Relaxed crystal structures

K4Be3O5 (C2/c), relaxed in r2SCAN:
{"group": "C2/c", "cell": {"a": 10.278, "b": 7.214, "c": 10.733, "beta": 118.1}, "sites": [["K", "8f", 0.1659, 0.107, 0.0937], ["K", "8f", 0.1726, 0.4203, 0.5767], ["Be", "4e", 0, 0.2314, 0.25], ["Be", "4e", 0, 0.5197, 0.25], ["Be", "4e", 0, 0.8095, 0.25], ["O", "4e", 0, 0.021, 0.25], ["O", "8f", 0.052, 0.324, 0.8783], ["O", "8f", 0.1274, 0.3609, 0.2671]]}

Li4BeO3 (Cccm), relaxed in r2SCAN:
{"group": "Cccm", "cell": {"a": 4.565, "b": 12.539, "c": 4.483}, "sites": [["Li", "8h", 0, 0.1793, 0.25], ["Li", "8h", 0, 0.3699, 0.25], ["Be", "4a", 0, 0, 0.25], ["O", "8l", 0.1873, 0.072, 0], ["O", "4f", 0.25, 0.75, 0]]}

Li4BeO3 (P-1), relaxed in r2SCAN:
{"group": "P-1", "cell": {"a": 4.528, "b": 5.349, "c": 6.31, "alpha": 73.7, "beta": 89.79, "gamma": 65.18}, "sites": [["Li", "2i", 0.035, 0.3854, 0.1822], ["Li", "2i", 0.2134, 0.0642, 0.5197], ["Li", "2i", 0.2267, 0.0496, 0.9749], ["Li", "2i", 0.4204, 0.6968, 0.3386], ["Be", "2i", 0.4404, 0.6662, 0.8307], ["O", "2i", 0.2261, 0.6552, 0.0564], ["O", "2i", 0.2354, 0.6806, 0.6158], ["O", "2i", 0.4599, 0.0634, 0.2286]]}

Li6Be2O5 (P-1), relaxed in r2SCAN:
{"group": "P-1", "cell": {"a": 4.526, "b": 6.302, "c": 8.225, "alpha": 78.88, "beta": 74.18, "gamma": 89.72}, "sites": [["Li", "2i", 0.7351, 0.459, 0.5374], ["Li", "2i", 0.3489, 0.3454, 0.2585], ["Li", "2i", 0.4565, 0.1001, 0.0952], ["Li", "2i", 0.2802, 0.9963, 0.4526], ["Li", "2i", 0.1755, 0.2145, 0.6784], ["Li", "2i", 0.0615, 0.3987, 0.8994], ["Be", "2i", 0.9503, 0.0939, 0.1027], ["Be", "2i", 0.824, 0.2933, 0.3055], ["O", "2i", 0.2352, 0.1147, 0.9223], ["O", "2i", 0.7486, 0.3093, 0.1165], ["O", "2i", 0.0547, 0.0756, 0.2846], ["O", "2i", 0.011, 0.5077, 0.314], ["O", "2i", 0.5093, 0.2502, 0.4651]]}

Li10Be3O8 (P2/c), relaxed in r2SCAN:
{"group": "P2/c", "cell": {"a": 6.3, "b": 4.522, "c": 12.371, "beta": 89.6}, "sites": [["Li", "4g", 0.4683, 0.7533, 0.5233], ["Li", "4g", 0.287, 0.2278, 0.3484], ["Li", "2e", 0, 0.2555, 0.25], ["Li", "4g", 0.016, 0.7427, 0.5301], ["Li", "4g", 0.7429, 0.7358, 0.3878], ["Li", "2f", 0.5, 0.7395, 0.25], ["Be", "2e", 0, 0.7531, 0.25], ["Be", "4g", 0.2463, 0.7274, 0.3777], ["O", "4g", 0.2161, 0.555, 0.2578], ["O", "4g", 0.0266, 0.9491, 0.3641], ["O", "4g", 0.463, 0.9195, 0.3835], ["O", "4g", 0.2412, 0.4916, 0.4773]]}

Li6Be2O5 (P-1), relaxed in r2SCAN:
{"group": "P-1", "cell": {"a": 4.55, "b": 6.239, "c": 8.028, "alpha": 80.45, "beta": 74.92, "gamma": 91.56}, "sites": [["Li", "2i", 0.7341, 0.4771, 0.5374], ["Li", "2i", 0.3419, 0.3069, 0.2429], ["Li", "2i", 0.3738, 0.7989, 0.0801], ["Li", "2i", 0.2735, 0.9889, 0.4555], ["Li", "2i", 0.1905, 0.2119, 0.6767], ["Li", "2i", 0.0966, 0.4038, 0.9039], ["Be", "2i", 0.9452, 0.0925, 0.1075], ["Be", "2i", 0.8189, 0.2978, 0.3041], ["O", "2i", 0.2291, 0.1229, 0.9236], ["O", "2i", 0.7514, 0.3109, 0.1068], ["O", "2i", 0.0203, 0.0728, 0.298], ["O", "2i", 0.0302, 0.5189, 0.3011], ["O", "2i", 0.5104, 0.2588, 0.4631]]}

Li6Be2O5 (C2), relaxed in r2SCAN:
{"group": "C2", "cell": {"a": 9.75, "b": 4.504, "c": 6.767, "beta": 134.94}, "sites": [["Li", "4c", 0.1514, 0.5, 0.0657], ["Li", "4c", 0.1598, -0.0615, 0.3752], ["Li", "2b", 0, 0.4599, 0.5], ["Li", "2b", 0, 0.9604, 0.5], ["Be", "4c", 0.1913, 0.0122, 0.0779], ["O", "2a", 0, 0.8331, 0], ["O", "4c", 0.1449, 0.2297, 0.8371], ["O", "4c", 0.2914, 0.2063, 0.353]]}

Li18Be8O17 (C2), relaxed in r2SCAN:
{"group": "C2", "cell": {"a": 9.097, "b": 4.497, "c": 16.714, "beta": 99.37}, "sites": [["Li", "4c", 0.8088, 0.0197, 0.0159], ["Li", "4c", 0.0097, 0.5135, 0.0754], ["Li", "4c", 0.3, 0.0138, 0.1611], ["Li", "4c", 0.499, 0.5146, 0.2168], ["Li", "4c", 0.6191, 0.0114, 0.2482], ["Li", "4c", 0.8239, 0.4955, 0.3125], ["Li", "4c", 0.613, 0.5, 0.3809], ["Li", "4c", 0.7767, 0.9382, 0.4559], ["Li", "2b", 0, 0.452, 0.5], ["Li", "2b", 0, 0.9556, 0.5], ["Be", "4c", 0.0539, 0.0125, 0.0877], ["Be", "4c", 0.2559, 0.5113, 0.1459], ["Be", "4c", 0.863, -0.0037, 0.323], ["Be", "4c", 0.5654, 0.0112, 0.377], ["O", "2a", 0, 0.1823, 0], ["O", "4c", 0.1241, 0.2608, 0.1565], ["O", "4c", 0.1854, 0.7618, 0.0777], ["O", "4c", 0.9041, 0.8453, 0.1165], ["O", "4c", 0.8104, 0.1778, 0.2357], ["O", "4c", -0.0102, 0.7429, 0.3065], ["O", "4c", 0.7128, 0.8318, 0.3476], ["O", "4c", 0.945, 0.2341, 0.3963], ["O", "4c", 0.6278, 0.2009, 0.4587]]}

Li22Be10O21 (C2), relaxed in r2SCAN:
{"group": "C2", "cell": {"a": 9.044, "b": 4.5, "c": 20.995, "beta": 103.98}, "sites": [["Li", "4c", 0.9011, 0.5122, 0.0337], ["Li", "4c", 0.1124, 0.0173, 0.0818], ["Li", "4c", 0.7343, 0.0176, 0.1079], ["Li", "4c", 0.9442, 0.5135, 0.1556], ["Li", "4c", 0.2488, 0.014, 0.2254], ["Li", "4c", 0.4566, 0.5142, 0.2706], ["Li", "4c", 0.5798, 0.0109, 0.2958], ["Li", "4c", 0.7945, 0.4958, 0.3478], ["Li", "4c", 0.5952, 0.4997, 0.4037], ["Li", "4c", 0.77, 0.9368, 0.4641], ["Li", "2b", 0, 0.4517, 0.5], ["Li", "2b", 0, 0.956, 0.5], ["Be", "4c", 0.8558, 0.0114, 0.0236], ["Be", "4c", 0.9909, 0.0126, 0.1659], ["Be", "4c", 0.2019, 0.5117, 0.2131], ["Be", "4c", 0.8358, 0.9966, 0.3565], ["Be", "4c", 0.5464, 0.0113, 0.4003], ["O", "2a", 0, 0.8434, 0], ["O", "4c", 0.7258, 0.7605, 0.0325], ["O", "4c", 0.9233, 0.1819, 0.0946], ["O", "4c", 0.0712, 0.2614, 0.2215], ["O", "4c", 0.1213, 0.7621, 0.1578], ["O", "4c", 0.8458, 0.8451, 0.1894], ["O", "4c", 0.77, 0.1784, 0.2858], ["O", "4c", 0.9603, 0.7434, 0.3432], ["O", "4c", 0.6892, 0.8315, 0.3763], ["O", "4c", 0.9286, 0.2343, 0.416], ["O", "4c", 0.6216, 0.2008, 0.4665]]}
